Relaxed structures: Fm-3m RbCl(100) on I-42d AgGaTe2(101)

4 cells of RbCl(100) on 2 of AgGaTe2(101), with [001] along [010]; the film is strained by +3.9% and −3.6% in the plane and +0.3% along its normal. The learned potential PET-MAD placed the film on the substrate, for up to three pairs of terminations. DFT then relaxed up to 6 Å on each side of the interface, with the rest of the substrate held and the rest of the film rigid, and the same atoms of each slab alone.

The interface (16 Ag, 24 Cl, 16 Ga, 24 Rb and 32 Te atoms), relaxed in r2SCAN+rVV10:
112
Lattice="6.3196 0 0 0 13.6224 0 0 0 53.76" pbc="T T F"
Te 1.66 1.263 6.644
Te 4.82 8.074 6.644
Te 1.593 5.488 7.585
Te 4.753 12.3 7.585
Ga 2.767 3.211 7.854
Ga 5.927 10.022 7.854
Ga 6.292 0.601 8.512
Ga 3.132 7.412 8.512
Te 4.864 2.736 9.276
Te 1.704 9.548 9.276
Ag 0.142 4.957 9.892
Ag 3.301 11.768 9.892
Te 1.432 0.058 10.652
Te 4.592 6.869 10.652
Ag 3.129 2.126 11.356
Ag 6.289 8.937 11.356
Te 1.58 4.276 12.17
Te 4.74 11.087 12.17
Ga 3.16 6.293 12.771
Ga 0 13.104 12.771
Te 4.852 1.551 13.471
Te 1.692 8.362 13.471
Ga 0 3.62 14.17
Ga 3.16 10.432 14.17
Te 4.74 5.638 14.771
Te 1.58 12.449 14.771
Ag 3.16 0.948 15.57
Ag 0 7.759 15.57
Te 1.468 3.017 16.27
Te 4.628 9.828 16.27
Ag 3.16 5.086 16.97
Ag 0 11.897 16.97
Te 4.74 0.396 17.769
Te 1.58 7.207 17.769
Ga 0 2.414 18.369
Ga 3.16 9.225 18.369
Te 4.852 4.483 19.069
Te 1.692 11.294 19.069
Ga 0 6.552 19.769
Ga 3.16 13.363 19.769
Te 1.58 1.758 20.37
Te 4.74 8.569 20.37
Ag 3.16 3.88 21.169
Ag 0 10.691 21.169
Te 1.468 5.949 21.868
Te 4.628 12.76 21.868
Ag 0 1.207 22.568
Ag 3.16 8.018 22.568
Te 4.754 3.356 23.368
Te 1.625 10.157 23.355
Ga 0.018 5.348 24.001
Ga 3.208 12.15 23.998
Te 1.75 0.65 24.603
Te 4.891 7.459 24.644
Ga 3.236 2.701 25.4
Ga 0.093 9.509 25.395
Te 4.958 11.677 25.925
Te 1.6 4.712 26.022
Ag 6.093 0.779 26.42
Ag 2.822 7.216 26.377
Ag 3.188 10.079 27.006
Te 4.044 1.926 27.708
Te 1.031 8.789 27.692
Ag 6.213 3.534 27.764
Cl 6.221 4.019 30.409
Rb 6.011 0.43 30.67
Rb 3.024 3.951 30.694
Rb 2.786 10.753 30.71
Cl 2.877 7.288 30.751
Rb 6.02 7.411 30.776
Cl 5.934 10.774 30.816
Cl 2.835 0.507 30.884
Rb 6.075 3.933 33.945
Rb 2.86 0.506 34.041
Cl 6.019 0.581 33.964
Cl 2.914 3.944 33.953
Cl 6.028 7.308 34.004
Rb 2.868 7.356 34
Cl 2.836 10.726 33.997
Rb 5.997 10.768 34.018
Cl 2.865 0.532 37.269
Rb 6.025 0.532 37.269
Rb 2.865 3.937 37.269
Cl 6.025 3.937 37.269
Cl 2.865 7.343 37.269
Rb 6.025 7.343 37.269
Rb 2.865 10.748 37.269
Cl 6.025 10.748 37.269
Rb 2.865 0.532 40.555
Cl 6.025 0.532 40.555
Cl 2.865 3.937 40.555
Rb 6.025 3.937 40.555
Rb 2.865 7.343 40.555
Cl 6.025 7.343 40.555
Cl 2.865 10.748 40.555
Rb 6.025 10.748 40.555
Rb 6.032 0.541 43.841
Rb 2.873 3.946 43.841
Rb 6.032 7.352 43.841
Rb 2.873 10.757 43.841
Cl 2.872 0.535 43.853
Cl 6.032 3.941 43.853
Cl 2.872 7.346 43.853
Cl 6.032 10.752 43.853
Rb 2.865 0.536 47.101
Cl 6.025 0.536 47.107
Cl 2.865 3.941 47.107
Rb 6.025 3.942 47.101
Rb 2.865 7.347 47.101
Cl 6.025 7.347 47.107
Cl 2.865 10.753 47.107
Rb 6.025 10.753 47.101

The strained slab of Fm-3m RbCl(100) alone (24 Cl and 24 Rb atoms), relaxed in r2SCAN+rVV10:
48
Lattice="6.3196 0 0 0 13.6224 0 0 0 30.24" pbc="T T F"
Cl 2.849 0.53 6.936
Rb 6.005 0.522 6.934
Rb 2.859 3.926 6.939
Cl 6.018 3.934 6.927
Cl 2.854 7.329 6.929
Rb 6.014 7.334 6.938
Rb 2.856 10.738 6.939
Cl 6.012 10.741 6.923
Rb 2.857 0.528 10.192
Cl 6.017 0.533 10.183
Cl 2.859 3.936 10.187
Rb 6.018 3.939 10.188
Rb 2.856 7.341 10.19
Cl 6.017 7.351 10.186
Cl 2.858 10.748 10.184
Rb 6.017 10.758 10.189
Cl 2.858 0.531 13.479
Rb 6.018 0.531 13.479
Rb 2.858 3.936 13.479
Cl 6.018 3.936 13.479
Cl 2.858 7.342 13.479
Rb 6.018 7.342 13.479
Rb 2.858 10.748 13.479
Cl 6.018 10.748 13.479
Rb 2.858 0.531 16.765
Cl 6.018 0.531 16.765
Cl 2.858 3.936 16.765
Rb 6.018 3.936 16.765
Rb 2.858 7.342 16.765
Cl 6.018 7.342 16.765
Cl 2.858 10.748 16.765
Rb 6.018 10.748 16.765
Cl 2.865 0.534 20.063
Rb 6.025 0.54 20.052
Rb 2.865 3.946 20.052
Cl 6.024 3.94 20.063
Cl 2.865 7.346 20.063
Rb 6.025 7.351 20.052
Rb 2.865 10.757 20.052
Cl 6.024 10.751 20.063
Rb 2.858 0.535 23.312
Cl 6.018 0.535 23.317
Cl 2.858 3.941 23.317
Rb 6.018 3.941 23.312
Rb 2.858 7.347 23.312
Cl 6.018 7.346 23.317
Cl 2.858 10.752 23.317
Rb 6.018 10.752 23.312

The interface (16 Ag, 24 Cl, 16 Ga, 24 Rb and 32 Te atoms), relaxed in r2SCAN+rVV10:
112
Lattice="6.3196 0 0 0 13.6224 0 0 0 53.76" pbc="T T F"
Te 4.111 4.024 6.603
Te 0.951 10.836 6.603
Ag 6.155 2.561 7.327
Ag 2.995 9.372 7.327
Ag 5.965 5.405 8.032
Ag 2.805 12.217 8.032
Te 1.735 1.196 8.514
Te 4.894 8.007 8.514
Ga 3.245 3.361 8.963
Ga 0.085 10.172 8.963
Te 1.73 5.393 9.778
Te 4.889 12.204 9.778
Ga 0.014 0.698 10.456
Ga 3.174 7.51 10.456
Te 4.747 2.707 11.044
Te 1.588 9.518 11.044
Ag 0 4.827 11.861
Ag 3.16 11.638 11.861
Te 1.468 0.085 12.561
Te 4.628 6.896 12.561
Ag 3.16 2.155 13.261
Ag 0 8.966 13.261
Te 1.58 4.276 14.059
Te 4.74 11.087 14.059
Ga 3.16 6.293 14.66
Ga 0 13.104 14.66
Te 4.852 1.551 15.36
Te 1.692 8.362 15.36
Ga 0 3.62 16.06
Ga 3.16 10.432 16.06
Te 4.74 5.638 16.66
Te 1.58 12.449 16.66
Ag 3.16 0.948 17.459
Ag 0 7.759 17.459
Te 1.468 3.017 18.159
Te 4.628 9.828 18.159
Ag 3.16 5.086 18.859
Ag 0 11.897 18.859
Te 4.74 0.396 19.658
Te 1.58 7.207 19.658
Ga 0 2.414 20.259
Ga 3.16 9.225 20.259
Te 4.852 4.483 20.958
Te 1.692 11.294 20.958
Ga 0 6.552 21.658
Ga 3.16 13.363 21.658
Te 1.58 1.758 22.259
Te 4.74 8.569 22.259
Ag 3.147 3.908 23.098
Ag 6.307 10.712 23.087
Te 1.442 5.991 23.762
Te 4.585 12.776 23.779
Ag 0.193 1.012 24.542
Ag 3.333 7.892 24.566
Te 4.902 3.236 25.137
Te 1.69 10.087 25.178
Ga 6.294 5.397 25.875
Ga 3.131 12.224 25.911
Ga 2.772 2.811 26.489
Ga 5.956 9.599 26.642
Te 1.618 0.542 26.854
Te 4.782 7.313 26.854
Te 1.792 4.839 27.648
Te 4.714 11.478 27.815
Cl 6.289 9.636 30.599
Rb 6.183 6.234 30.738
Cl 6.11 2.844 30.782
Rb 2.961 2.867 30.823
Cl 3.034 6.3 30.82
Rb 3.11 9.664 30.757
Cl 3.082 13.122 30.771
Rb 6.254 13.159 30.771
Cl 3.015 2.859 34.038
Rb 6.176 2.862 34.037
Cl 6.2 6.268 33.999
Cl 3.073 9.677 34.007
Rb 6.232 9.661 33.978
Rb 3.061 13.076 34.037
Cl 6.22 13.059 34.009
Rb 3.041 6.265 34.051
Rb 3.042 2.843 37.298
Cl 6.202 2.843 37.298
Cl 3.042 6.249 37.298
Rb 6.202 6.249 37.298
Rb 3.042 9.655 37.298
Cl 6.202 9.655 37.298
Cl 3.042 13.06 37.298
Rb 6.202 13.06 37.298
Cl 3.042 2.843 40.584
Rb 6.202 2.843 40.584
Rb 3.042 6.249 40.584
Cl 6.202 6.249 40.584
Cl 3.042 9.655 40.584
Rb 6.202 9.655 40.584
Rb 3.042 13.06 40.584
Cl 6.202 13.06 40.584
Cl 6.209 2.847 43.882
Rb 3.05 2.853 43.87
Cl 3.049 6.253 43.882
Rb 6.21 6.258 43.87
Rb 3.05 9.664 43.87
Cl 6.209 9.658 43.882
Cl 3.049 13.064 43.882
Rb 6.21 13.069 43.87
Cl 3.042 2.848 47.136
Rb 6.202 2.848 47.131
Rb 3.042 6.254 47.131
Cl 6.202 6.253 47.136
Cl 3.042 9.659 47.136
Rb 6.202 9.659 47.131
Rb 3.042 13.065 47.131
Cl 6.202 13.065 47.136
